Relaxed surfaces of Mg2CdPd4Tl (Pbam)

Miller indices refer to the conventional cell with roughly a = 5.8 Å, b = 11.1 Å, c = 4.2 Å. A slab's termination, or an adsorbate's site, needn't be the most stable one. Unless it was free, the lattice is the bulk crystal's, which may come from another functional.

A (201) slab (6 Cd, 12 Mg, 24 Pd and 6 Tl atoms), relaxed in RPBE:
48
Lattice="10.3544 0 0 0 11.5098 0 0 0 19.3767" pbc="T T F"
Tl 5.261 5.775 6.728
Tl 0.083 11.49 6.728
Cd 5.246 0.038 6.927
Cd 0.069 5.717 6.927
Mg 7.864 1.842 7.342
Mg 2.687 3.913 7.342
Mg 7.913 7.555 7.349
Mg 2.735 9.709 7.349
Pd 2.718 1.179 7.446
Pd 0.068 2.863 7.377
Pd 5.245 2.892 7.377
Pd 7.895 4.576 7.446
Pd 2.728 6.956 7.438
Pd 0.103 8.609 7.361
Pd 5.28 8.655 7.361
Pd 7.905 10.309 7.438
Cd 1.65 0 9.688
Tl 6.827 0 9.688
Pd 9.415 1.196 9.719
Mg 4.2 1.802 9.687
Pd 1.613 2.838 9.704
Pd 6.79 2.917 9.704
Mg 9.377 3.952 9.687
Pd 4.237 4.559 9.719
Tl 1.65 5.755 9.688
Cd 6.827 5.755 9.688
Pd 9.417 6.951 9.657
Mg 4.277 7.557 9.689
Pd 6.864 8.593 9.673
Pd 1.687 8.672 9.673
Mg 9.455 9.707 9.689
Pd 4.24 10.314 9.657
Pd 5.749 1.201 11.938
Pd 0.572 4.554 11.938
Pd 5.759 6.934 11.931
Pd 0.582 10.331 11.931
Mg 0.564 1.8 12.028
Pd 3.197 2.9 12.016
Pd 8.374 2.854 12.016
Mg 5.742 3.954 12.028
Mg 0.613 7.597 12.035
Pd 3.232 8.647 12
Pd 8.409 8.618 12
Mg 5.791 9.668 12.035
Cd 3.231 5.793 12.45
Cd 8.409 11.472 12.45
Tl 3.217 0.02 12.649
Tl 8.394 5.735 12.649

A (201) slab with H added as an adsorbate (6 Cd, 1 H, 12 Mg, 24 Pd and 6 Tl atoms), relaxed in RPBE with the first 32 atoms held:
49
Lattice="10.3544 0 0 0 11.5098 0 0 0 19.3767" pbc="T T F"
Tl 5.261 5.775 5.478
Tl 0.083 11.49 5.478
Cd 5.246 0.038 5.677
Cd 0.069 5.717 5.677
Mg 7.864 1.842 6.092
Pd 0.068 2.863 6.127
Pd 5.245 2.892 6.127
Mg 2.687 3.913 6.092
Mg 7.913 7.555 6.099
Pd 0.103 8.609 6.111
Pd 5.28 8.655 6.111
Mg 2.735 9.709 6.099
Pd 2.718 1.179 6.196
Pd 7.895 4.576 6.196
Pd 2.728 6.956 6.188
Pd 7.905 10.309 6.188
Cd 1.65 0 8.438
Tl 6.827 0 8.438
Mg 4.2 1.802 8.437
Mg 9.377 3.952 8.437
Tl 1.65 5.755 8.438
Cd 6.827 5.755 8.438
Pd 9.417 6.951 8.407
Mg 4.277 7.557 8.439
Pd 6.864 8.593 8.423
Pd 1.687 8.672 8.423
Mg 9.455 9.707 8.439
Pd 4.24 10.314 8.407
Pd 9.415 1.196 8.469
Pd 1.613 2.838 8.454
Pd 6.79 2.917 8.454
Pd 4.237 4.559 8.469
Pd 5.725 1.209 10.686
Pd 0.574 4.568 10.685
Pd 5.785 6.955 10.681
Pd 3.248 8.647 10.74
Pd 0.526 10.333 10.726
Mg 0.567 1.818 10.773
Pd 3.201 2.907 10.764
Pd 8.37 2.882 10.77
Mg 5.743 3.968 10.785
Mg 0.628 7.583 10.786
Pd 8.435 8.661 10.792
Mg 5.788 9.688 10.776
Cd 8.366 0.039 11.165
Cd 3.244 5.799 11.207
Tl 3.19 0.011 11.372
Tl 8.396 5.743 11.396
H 9.829 9.227 11.726

A (201) slab with H added as an adsorbate (6 Cd, 1 H, 12 Mg, 24 Pd and 6 Tl atoms), relaxed in RPBE with the first 32 atoms held:
49
Lattice="10.3544 0 0 0 11.5098 0 0 0 19.3767" pbc="T T F"
Tl 5.261 5.775 5.478
Tl 0.083 11.49 5.478
Cd 5.246 0.038 5.677
Cd 0.069 5.717 5.677
Mg 7.864 1.842 6.092
Pd 0.068 2.863 6.127
Pd 5.245 2.892 6.127
Mg 2.687 3.913 6.092
Mg 7.913 7.555 6.099
Pd 0.103 8.609 6.111
Pd 5.28 8.655 6.111
Mg 2.735 9.709 6.099
Pd 2.718 1.179 6.196
Pd 7.895 4.576 6.196
Pd 2.728 6.956 6.188
Pd 7.905 10.309 6.188
Cd 1.65 0 8.438
Tl 6.827 0 8.438
Mg 4.2 1.802 8.437
Mg 9.377 3.952 8.437
Tl 1.65 5.755 8.438
Cd 6.827 5.755 8.438
Pd 9.417 6.951 8.407
Mg 4.277 7.557 8.439
Pd 6.864 8.593 8.423
Pd 1.687 8.672 8.423
Mg 9.455 9.707 8.439
Pd 4.24 10.314 8.407
Pd 9.415 1.196 8.469
Pd 1.613 2.838 8.454
Pd 6.79 2.917 8.454
Pd 4.237 4.559 8.469
Pd 5.764 1.19 10.691
Pd 5.754 6.951 10.677
Pd 8.416 8.605 10.745
Pd 3.256 8.663 10.741
Pd 0.593 10.31 10.684
Mg 0.576 1.781 10.778
Pd 3.224 2.851 10.758
Pd 8.397 2.854 10.754
Mg 5.755 3.941 10.781
Pd 0.632 4.564 10.764
Mg 0.617 7.583 10.798
Mg 5.811 9.676 10.79
Cd 3.317 5.763 11.21
Cd 8.424 11.465 11.197
Tl 3.22 0.005 11.406
Tl 8.364 5.728 11.423
H 1.22 5.776 11.82
